Relaxed structures: R-3c AlF3(10-14) on Pm-3m ScF3(110)

2 cells of AlF3(10-14) on 3 of ScF3(110), with [20-2-1] along [1-11]; the film is strained by +3.0% and +0.8% in the plane and −1.1% along its normal. The learned potential PET-MAD placed the film on the substrate, for up to three pairs of terminations. DFT then relaxed up to 6 Å on each side of the interface, with the rest of the substrate held and the rest of the film rigid, and the same atoms of each slab alone.

The strained slab of R-3c AlF3(10-14) alone (32 Al and 96 F atoms), relaxed in r2SCAN+rVV10:
128
Lattice="4.0316 5.7015 0 -8.0631 5.7015 0 0 0 33.6" pbc="T T F"
F 0.276 5.237 6.725
F -6.73 5.892 6.728
F -3.716 8.036 6.743
F -2.834 3.099 6.798
Al -2.153 2.854 8.267
Al -6.167 5.691 8.255
Al -0.082 5.679 8.255
Al -4.109 8.511 8.258
F -1.464 4.514 8.388
F 1.288 6.849 8.38
F -5.505 7.365 8.375
F -2.762 9.701 8.41
F -0.672 2.269 9.092
F -4.702 5.109 9.103
F -1.105 6.871 9.106
F -5.152 9.699 9.096
F 0.609 4.83 9.644
F -7.199 6.075 9.64
F -3.143 3.215 9.681
F -3.425 7.679 9.659
Al -0.048 1.529 10.635
Al -4.075 4.38 10.65
Al 2.008 4.355 10.638
Al -2.023 7.207 10.645
F 1.337 2.682 10.66
F -2.69 5.531 10.677
F 2.623 6.048 10.651
F -1.408 8.901 10.674
F -1.044 2.674 11.599
F -5.062 5.537 11.604
F -0.606 6.652 11.598
F -4.641 9.5 11.598
F -3.39 3.604 12.134
F 1.037 4.747 12.116
F -7.412 6.453 12.116
F -2.996 7.594 12.121
Al -1.971 3.044 13.103
F -1.332 4.731 13.096
Al -6.003 5.895 13.103
Al 0.045 5.894 13.101
F 1.419 7.062 13.103
F -5.364 7.582 13.096
Al -3.987 8.745 13.101
F -2.612 9.912 13.103
F -0.55 2.506 14.091
F -4.581 5.357 14.091
F -0.938 7.044 14.091
F -4.97 9.894 14.091
F -2.927 3.428 14.581
F 0.723 5.122 14.579
F -6.959 6.279 14.581
F -3.308 7.972 14.579
Al 0.128 1.735 15.568
F 1.502 2.903 15.57
Al -3.904 4.586 15.568
Al 2.144 4.587 15.57
F -2.529 5.754 15.57
F 2.782 6.274 15.563
Al -1.888 7.438 15.57
F -1.249 9.125 15.563
F -0.855 2.885 16.558
F -4.887 5.736 16.558
F -0.467 6.9 16.558
F -4.498 9.75 16.558
F -3.225 3.814 17.046
F 1.188 4.971 17.047
F -7.257 6.664 17.046
F -2.844 7.822 17.047
Al -1.805 3.279 18.037
F -1.166 4.966 18.029
Al -5.836 6.13 18.037
Al 0.211 6.129 18.035
F 1.585 7.296 18.037
F -5.198 7.817 18.029
Al -3.821 8.979 18.035
F -2.446 10.147 18.037
F -0.384 2.741 19.025
F -4.415 5.592 19.025
F -0.772 7.278 19.025
F -4.804 10.129 19.025
F -2.761 3.663 19.515
F 0.889 5.356 19.513
F -6.793 6.514 19.515
F -3.142 8.207 19.513
F -1.083 0.808 20.497
Al 0.294 1.97 20.502
F 1.668 3.138 20.503
F -5.115 3.658 20.497
Al -3.738 4.821 20.502
Al 2.31 4.822 20.504
F -2.363 5.989 20.503
Al -1.722 7.673 20.504
F -0.695 3.118 21.497
F -4.726 5.968 21.497
F -0.31 7.128 21.504
F -4.341 9.978 21.504
F -3.084 4.059 22.005
F 1.367 5.19 22.002
F -7.115 6.91 22.005
F -2.664 8.041 22.002
F -2.288 1.823 22.946
F -6.32 4.674 22.946
F -1.012 5.199 22.938
F -5.044 8.049 22.938
Al -1.667 3.515 22.973
Al 0.383 6.338 22.98
Al -5.698 6.366 22.973
Al -3.648 9.189 22.98
F -0.271 3.04 23.975
F -4.303 5.891 23.975
F -0.519 7.496 23.995
F -4.551 10.346 23.995
F -2.566 3.863 24.516
F 1.012 5.588 24.516
F -6.598 6.714 24.516
F -3.019 8.439 24.516
F -0.915 0.997 25.242
F 1.817 3.339 25.236
F -4.947 3.848 25.242
F -2.215 6.19 25.236
Al 0.423 2.194 25.369
Al -3.608 5.045 25.369
Al 2.466 5.015 25.381
Al -1.566 7.866 25.381
F 0.04 2.644 26.899
F -3.991 5.495 26.899
F 2.892 4.865 26.97
F -1.14 7.716 26.97

The interface (32 Al, 159 F and 21 Sc atoms), relaxed in r2SCAN+rVV10:
212
Lattice="4.0316 5.7015 0 -8.0631 5.7015 0 0 0 53.76" pbc="T T F"
F 0 0.717 6.697
F -4.032 6.419 6.697
F 0 6.419 6.697
Sc 0.005 0.013 8.385
F -6.043 5.467 8.414
F -2.011 5.467 8.414
F 2.02 5.467 8.414
Sc -4.026 5.714 8.385
Sc 0.005 5.714 8.385
F -4.032 4.084 9.616
F -0.001 4.084 9.616
F -4.032 9.786 9.616
F 0.001 1.382 9.79
F -4.03 7.084 9.79
F 0.001 7.084 9.79
Sc -4.029 2.854 11.176
F -2.013 2.85 11.201
Sc 0.003 2.854 11.176
F -6.045 8.552 11.201
Sc -4.029 8.555 11.176
F -2.013 8.552 11.201
F 0 1.425 12.592
F -4.032 4.276 12.592
F 0 4.276 12.592
F -4.032 7.127 12.592
F 0 7.127 12.592
F -4.032 9.978 12.592
Sc 0 0 14.018
F -6.047 5.702 14.018
Sc -4.032 5.702 14.018
F -2.016 5.702 14.018
Sc 0 5.702 14.018
F 2.016 5.702 14.018
F 0 1.425 15.443
F -4.032 4.276 15.443
F 0 4.276 15.443
F -4.032 7.127 15.443
F 0 7.127 15.443
F -4.032 9.978 15.443
Sc -4.032 2.851 16.869
F -2.016 2.851 16.869
Sc 0 2.851 16.869
F 2.016 2.851 16.869
Sc -4.032 8.552 16.869
F -2.016 8.552 16.869
F 0 1.425 18.294
F -4.032 4.276 18.294
F 0 4.276 18.294
F -4.032 7.127 18.294
F 0 7.127 18.294
F -4.032 9.978 18.294
Sc 0 0 19.719
F -6.047 5.702 19.719
Sc -4.032 5.702 19.719
F -2.016 5.702 19.719
Sc 0 5.702 19.719
F 2.016 5.702 19.719
F 0 1.425 21.145
F -4.032 4.276 21.145
F 0 4.276 21.145
F -4.032 7.127 21.145
F 0 7.127 21.145
F -4.032 9.978 21.145
F -6.048 8.508 22.518
Sc -4.03 8.551 22.523
F -2.016 8.624 22.533
F -2.013 2.823 22.58
Sc 0.004 2.819 22.581
Sc -4.031 2.883 22.578
F -3.956 7.127 23.922
F 0.082 4.252 23.991
F -0.14 7.183 24.013
F -4.147 9.892 24.002
F 0.032 1.431 24.058
F -3.972 4.245 24.063
F -6.032 5.592 24.959
F 2.025 5.937 25.227
F -2.037 5.474 25.307
Sc -0.014 5.712 25.323
Sc -4.022 5.806 25.366
Sc -4.06 11.289 25.373
F -3.508 7.486 26.623
F -1.849 2.778 26.678
F -4.612 9.745 26.805
F 0.594 4.645 26.928
F -7.216 6.284 27.02
F -0.571 6.742 27.039
F -4.698 5.201 27.166
Al -3.984 8.547 28.021
F -2.575 9.701 28.149
F -5.415 7.436 28.227
Al -2.002 2.84 28.337
Al -6.026 5.723 28.259
Al 0.054 5.657 28.317
F -1.409 4.561 28.395
F 1.487 6.803 28.387
F -3.432 3.369 29.211
F -3.024 7.478 29.198
F 0.959 4.543 29.356
F -7.34 6.172 29.374
F -4.722 9.413 29.511
F -0.84 2.443 29.601
F -5 5.325 29.687
F -0.673 6.571 29.668
Al -4.057 4.203 30.721
Al 2.055 4.186 30.703
F -2.696 5.376 30.691
Al -2.065 7.069 30.681
F -1.389 8.739 30.744
Al 0.031 1.332 30.753
F 1.404 2.5 30.755
F 2.673 5.886 30.755
F -3.036 3.076 31.708
F -3.425 7.593 31.728
F 0.665 4.739 31.764
F -7.089 5.912 31.781
F -5.01 9.514 32.148
F -0.693 2.169 32.164
F -4.709 5.004 32.196
F -1.049 6.641 32.155
Al -2.072 2.688 33.207
F -1.435 4.374 33.202
Al -6.104 5.539 33.207
Al -0.057 5.538 33.209
F 1.317 6.704 33.209
F -5.467 7.224 33.202
Al -4.089 8.389 33.209
F -2.715 9.555 33.209
F -3.484 3.231 34.197
F 0.924 4.378 34.197
F -7.515 6.082 34.197
F -3.108 7.228 34.197
F -1.118 2.306 34.685
F -5.15 5.156 34.685
F -0.738 6.312 34.686
F -4.77 9.162 34.686
Al -0.14 1.145 35.676
F 1.234 2.311 35.675
Al -4.172 3.995 35.676
Al 1.876 3.996 35.674
F -2.798 5.161 35.675
F 2.513 5.682 35.668
Al -2.155 6.846 35.674
F -1.518 8.532 35.668
F -3.191 2.835 36.664
F 0.465 4.539 36.664
F -7.223 5.685 36.664
F -3.567 7.39 36.664
F -0.821 1.918 37.153
F -4.853 4.769 37.153
F -1.201 6.464 37.151
F -5.233 9.315 37.151
Al -2.238 2.453 38.141
F -1.601 4.139 38.135
Al -6.27 5.304 38.141
Al -0.223 5.303 38.143
F 1.15 6.469 38.142
F -5.633 6.989 38.135
Al -4.255 8.154 38.143
F -2.881 9.32 38.142
F -3.65 2.997 39.131
F 0.758 4.143 39.13
F -7.681 5.847 39.131
F -3.274 6.993 39.13
F -1.284 2.071 39.618
F -5.316 4.921 39.618
F -0.904 6.077 39.62
F -4.936 8.928 39.62
Al -0.306 0.91 40.61
F 1.067 2.076 40.609
Al -4.338 3.76 40.61
Al 1.71 3.761 40.608
F -2.964 4.926 40.609
F 2.347 5.447 40.602
Al -2.321 6.612 40.608
F -1.684 8.297 40.602
F -3.355 2.61 41.611
F 0.296 4.312 41.603
F -7.386 5.461 41.611
F -3.735 7.163 41.603
F -0.967 1.681 42.109
F -4.999 4.531 42.109
F -1.373 6.253 42.109
F -5.405 9.103 42.109
Al -2.38 2.224 43.084
F -1.761 3.917 43.055
Al -6.411 5.074 43.084
Al -0.392 5.097 43.078
F 0.997 6.244 43.059
F -5.792 6.768 43.055
Al -4.423 7.947 43.078
F -3.034 9.094 43.059
F -3.772 2.701 44.087
F 0.523 3.942 44.082
F -7.804 5.552 44.087
F -3.508 6.792 44.082
F -1.476 1.885 44.626
F -5.508 4.736 44.626
F -1.022 5.84 44.615
F -5.053 8.691 44.615
F 0.913 1.883 45.337
F -3.119 4.734 45.337
F 2.207 5.242 45.337
F -1.825 8.093 45.337
Al -0.44 0.699 45.48
Al -4.472 3.549 45.48
Al 1.552 3.57 45.477
Al -2.48 6.421 45.477
F -0.106 0.283 47.035
F -4.137 3.134 47.035
F 1.048 3.75 47.031
F -2.984 6.601 47.031

The strained slab of R-3c AlF3(10-14) alone (32 Al and 96 F atoms), relaxed in r2SCAN+rVV10:
128
Lattice="4.0316 5.7015 0 -8.0631 5.7015 0 0 0 33.6" pbc="T T F"
F -5.408 5.567 6.737
F -0.263 6.188 6.727
F -1.217 2.626 6.8
F -4.426 9.163 6.793
Al -1.885 2.869 8.274
Al -5.955 5.745 8.267
Al 0.083 5.743 8.262
Al -3.979 8.631 8.274
F -1.286 4.57 8.392
F 1.462 6.908 8.406
F -5.317 7.432 8.409
F -2.576 9.766 8.394
F -3.364 3.458 9.105
F 1.109 4.561 9.118
F -7.418 6.317 9.117
F -2.937 7.43 9.103
F -0.63 6.589 9.646
F -0.892 2.52 9.69
F -4.921 5.357 9.653
F -4.635 9.45 9.694
Al -3.998 4.202 10.645
Al -2.022 7.08 10.643
Al 0.031 1.352 10.664
F 1.393 2.537 10.691
Al 2.015 4.228 10.662
F -2.648 5.394 10.667
F 2.67 5.91 10.689
F -1.345 8.749 10.67
F -3.013 3.059 11.624
F 0.604 4.776 11.628
F -7.045 5.901 11.624
F -3.427 7.63 11.623
F -0.651 2.137 12.147
F -4.685 4.989 12.131
F -1.053 6.688 12.128
F -5.083 9.546 12.146
Al -2.072 2.69 13.121
F -1.435 4.376 13.115
Al -6.104 5.541 13.121
Al -0.057 5.54 13.123
F 1.317 6.706 13.123
F -5.466 7.226 13.115
Al -4.089 8.391 13.123
F -2.715 9.557 13.123
F -3.484 3.233 14.111
F 0.924 4.38 14.111
F -7.515 6.084 14.111
F -3.108 7.23 14.111
F -1.118 2.308 14.598
F -5.149 5.159 14.598
F -0.738 6.314 14.6
F -4.769 9.165 14.6
Al -0.14 1.147 15.59
F 1.234 2.313 15.589
Al -4.172 3.997 15.59
Al 1.877 3.998 15.588
F -2.798 5.164 15.589
F 2.514 5.684 15.582
Al -2.155 6.849 15.588
F -1.518 8.534 15.582
F -3.191 2.837 16.578
F 0.465 4.541 16.578
F -7.222 5.688 16.578
F -3.567 7.392 16.578
F -0.821 1.92 17.067
F -4.852 4.771 17.067
F -1.201 6.466 17.066
F -5.232 9.317 17.066
F -1.601 4.141 18.049
F -5.633 6.992 18.049
Al -2.238 2.455 18.055
Al -6.27 5.306 18.055
Al -0.223 5.305 18.057
F 1.151 6.471 18.056
Al -4.255 8.156 18.057
F -2.881 9.322 18.056
F -3.65 2.999 19.045
F 0.758 4.145 19.044
F -7.681 5.849 19.045
F -3.274 6.995 19.044
F -1.284 2.073 19.532
F -5.316 4.924 19.532
F -0.904 6.079 19.534
F -4.936 8.93 19.534
Al -0.306 0.912 20.523
F 1.068 2.078 20.523
Al -4.338 3.763 20.523
Al 1.71 3.763 20.522
F -2.964 4.929 20.523
F 2.348 5.449 20.516
Al -2.321 6.614 20.522
F -1.684 8.3 20.516
F -3.355 2.612 21.525
F 0.296 4.314 21.517
F -7.386 5.463 21.525
F -3.735 7.165 21.517
F -0.967 1.683 22.023
F -4.999 4.533 22.023
F -1.373 6.255 22.023
F -5.405 9.105 22.023
Al -2.379 2.226 22.998
F -1.76 3.919 22.969
Al -6.411 5.077 22.998
Al -0.392 5.099 22.992
F 0.997 6.246 22.973
F -5.792 6.77 22.969
Al -4.423 7.95 22.992
F -3.034 9.097 22.973
F -3.772 2.704 24.001
F 0.523 3.944 23.996
F -7.804 5.554 24.001
F -3.508 6.795 23.996
F -1.476 1.887 24.54
F -5.507 4.738 24.54
F -1.022 5.842 24.529
F -5.053 8.693 24.529
F 0.913 1.885 25.251
F -3.119 4.736 25.251
F 2.207 5.244 25.251
F -1.825 8.095 25.251
Al -0.44 0.701 25.393
Al -4.472 3.551 25.393
Al 1.552 3.572 25.391
Al -2.479 6.423 25.391
F -0.105 0.285 26.949
F -4.137 3.136 26.949
F 1.048 3.752 26.945
F -2.983 6.603 26.945

The interface (32 Al, 159 F and 21 Sc atoms), relaxed in r2SCAN+rVV10:
212
Lattice="4.0316 5.7015 0 -8.0631 5.7015 0 0 0 53.76" pbc="T T F"
F 0 0.717 6.688
F -4.032 6.419 6.688
F 0 6.419 6.688
Sc 0.005 0.013 8.376
F -6.043 5.467 8.405
F -2.011 5.467 8.405
F 2.02 5.467 8.405
Sc -4.026 5.714 8.376
Sc 0.005 5.714 8.376
F -4.032 4.084 9.607
F -0.001 4.084 9.607
F -4.032 9.786 9.607
F 0.001 1.382 9.781
F -4.03 7.084 9.781
F 0.001 7.084 9.781
Sc -4.029 2.854 11.167
F -2.013 2.85 11.193
Sc 0.003 2.854 11.167
F -6.045 8.552 11.193
Sc -4.029 8.555 11.167
F -2.013 8.552 11.193
F 0 1.425 12.584
F -4.032 4.276 12.584
F 0 4.276 12.584
F -4.032 7.127 12.584
F 0 7.127 12.584
F -4.032 9.978 12.584
Sc 0 0 14.009
F -6.047 5.702 14.009
Sc -4.032 5.702 14.009
F -2.016 5.702 14.009
Sc 0 5.702 14.009
F 2.016 5.702 14.009
F 0 1.425 15.434
F -4.032 4.276 15.434
F 0 4.276 15.434
F -4.032 7.127 15.434
F 0 7.127 15.434
F -4.032 9.978 15.434
Sc -4.032 2.851 16.86
F -2.016 2.851 16.86
Sc 0 2.851 16.86
F 2.016 2.851 16.86
Sc -4.032 8.552 16.86
F -2.016 8.552 16.86
F 0 1.425 18.285
F -4.032 4.276 18.285
F 0 4.276 18.285
F -4.032 7.127 18.285
F 0 7.127 18.285
F -4.032 9.978 18.285
Sc 0 0 19.71
F -6.047 5.702 19.71
Sc -4.032 5.702 19.71
F -2.016 5.702 19.71
Sc 0 5.702 19.71
F 2.016 5.702 19.71
F 0 1.425 21.136
F -4.032 4.276 21.136
F 0 4.276 21.136
F -4.032 7.127 21.136
F 0 7.127 21.136
F -4.032 9.978 21.136
Sc -4.031 2.852 22.517
F -2.014 2.893 22.509
F -2.014 8.48 22.521
Sc -0.002 2.884 22.576
F 2.015 2.879 22.568
Sc -4.03 8.519 22.572
F -4.105 4.28 23.909
F -0.074 1.451 23.983
F -0.028 4.275 24.046
F 0.114 7.217 23.999
F -3.887 9.923 24.003
F -4.086 7.159 24.056
F -2.028 5.813 24.944
F 2.012 5.47 25.211
Sc -8.043 5.692 25.318
F -6.02 5.928 25.301
Sc -4.034 5.595 25.36
Sc 0.034 5.817 25.37
F -4.544 3.914 26.613
F 1.842 2.929 26.674
F 0.59 7.361 26.794
F -0.589 1.054 26.921
F -0.844 5.123 27.014
F -3.455 10.365 27.031
F -3.36 6.194 27.161
Al -0.044 8.555 28.017
F -1.455 7.404 28.142
F -2.655 3.974 28.214
Al -0.049 0.046 28.314
Al 2.007 2.864 28.334
Al -2.032 5.681 28.26
F 2.549 4.603 28.391
F -6.647 6.842 28.387
F -5.033 3.927 29.187
F -4.626 8.034 29.203
F -0.959 1.161 29.345
F -0.716 5.239 29.375
F 0.694 7.694 29.506
F 0.853 3.266 29.599
F -3.052 6.082 29.688
F -3.354 10.538 29.665
Al -2.049 1.521 30.697
F -1.404 3.21 30.748
Al -5.991 4.334 30.675
F 1.365 5.522 30.739
F -5.362 6.028 30.678
Al -4.001 7.202 30.718
F -2.636 8.364 30.737
Al -0.025 4.373 30.752
F -4.627 3.815 31.717
F -5.016 8.328 31.708
F -0.66 0.978 31.763
F -0.973 5.495 31.773
F 0.986 7.594 32.142
F -2.974 10.464 32.149
F 0.693 3.536 32.167
F -3.348 6.407 32.192
Al 0.062 0.166 33.2
Al -3.97 3.017 33.2
Al 2.078 3.018 33.201
F -2.595 4.184 33.201
F 2.716 4.705 33.194
Al -1.954 5.868 33.201
F -6.627 7.035 33.201
F -1.315 7.556 33.194
F -0.921 1.315 34.189
F -4.953 4.166 34.189
F -0.532 5.33 34.189
F -4.564 8.181 34.189
F 1.122 3.402 34.679
F -2.91 6.252 34.679
F 0.74 7.946 34.677
F -3.291 10.797 34.677
Al -1.871 1.71 35.668
F -1.232 3.397 35.661
Al -5.902 4.561 35.668
Al 0.145 4.559 35.666
F 1.52 5.727 35.668
F -5.264 6.248 35.661
Al -3.886 7.41 35.666
F -2.512 8.578 35.668
F -0.449 1.172 36.656
F -4.481 4.022 36.656
F -0.838 5.709 36.656
F -4.87 8.56 36.656
F -2.827 2.094 37.146
F 0.823 3.787 37.144
F -6.858 4.944 37.146
F -3.208 6.638 37.144
Al 0.228 0.401 38.133
Al -3.804 3.252 38.133
Al 2.244 3.253 38.135
F -2.429 4.419 38.135
F 2.883 4.94 38.128
Al -1.788 6.103 38.135
F -6.461 7.27 38.135
F -1.149 7.79 38.128
F -0.755 1.55 39.123
F -4.787 4.401 39.123
F -0.366 5.565 39.123
F -4.398 8.416 39.123
F -3.125 2.479 39.611
F 1.288 3.637 39.613
F -7.157 5.33 39.611
F -2.744 6.487 39.613
Al -1.705 1.945 40.602
F -1.066 3.632 40.595
Al -5.736 4.795 40.602
Al 0.311 4.794 40.6
F 1.686 5.962 40.602
F -5.098 6.482 40.595
Al -3.72 7.645 40.6
F -2.346 8.813 40.602
F -0.301 1.389 41.606
F -4.333 4.24 41.606
F -0.679 5.947 41.59
F -4.711 8.797 41.59
F -2.653 2.303 42.099
F 0.971 4.025 42.1
F -6.685 5.154 42.099
F -3.061 6.876 42.1
F -2.27 4.652 43.041
F 3.049 5.161 43.049
F -6.302 7.503 43.041
F -0.983 8.012 43.049
Al 0.405 0.609 43.084
Al -3.627 3.46 43.084
Al 2.385 3.486 43.07
Al -1.647 6.337 43.07
F -0.504 1.766 44.093
F -4.535 4.617 44.093
F -0.254 5.86 44.065
F -4.286 8.711 44.065
F -3.007 2.715 44.628
F 1.48 3.839 44.605
F -7.038 5.565 44.628
F -2.552 6.689 44.605
F -0.878 3.812 45.33
F 1.852 6.154 45.321
F -4.909 6.663 45.33
F -2.179 9.004 45.321
Al -1.545 2.136 45.481
Al -5.577 4.987 45.481
Al 0.45 5.023 45.459
Al -3.581 7.874 45.459
F -1.067 1.986 47.044
F -5.098 4.836 47.044
F 0.074 5.51 46.994
F -3.958 8.36 46.994
